Relaxed structures from a DFT study of gaseous FeF(CO)2; name: dicarbonylfluoroiron

They can include metastable forms and fragments. An ion may have rearranged or come apart. Learned potentials proposed many of the starting structures.

The neutral form of FeF(CO)2 (2 C, 1 F, 1 Fe and 2 O atoms, quartet), relaxed in ωB97X-D3(BJ):
6
pbc="F F F"
Fe 0.167 -0.632 -0.007
F 0.618 -2.379 0.005
C -1.615 0.069 0.269
O -2.681 0.411 0.439
C 1.375 0.854 -0.273
O 2.137 1.677 -0.434

The cation of FeF(CO)2 (2 C, 1 F, 1 Fe and 2 O atoms, charge +1, quintet), relaxed in ωB97X-D3(BJ):
6
pbc="F F F"
Fe 0.116 -0.443 -0.024
F 0.541 -2.115 -0.092
C -1.951 -0.044 0.37
O -3.038 0.068 0.58
C 1.721 0.943 -0.333
O 2.61 1.591 -0.502

The anion of FeF(CO)2 (2 C, 1 F, 1 Fe and 2 O atoms, charge -1, triplet), relaxed in ωB97X-D3(BJ):
6
pbc="F F F"
Fe 0.17 -0.799 -0.024
F 0.561 -2.626 -0.073
C -1.346 0.15 0.237
O -2.265 0.854 0.394
C 1.165 0.698 -0.214
O 1.715 1.723 -0.321
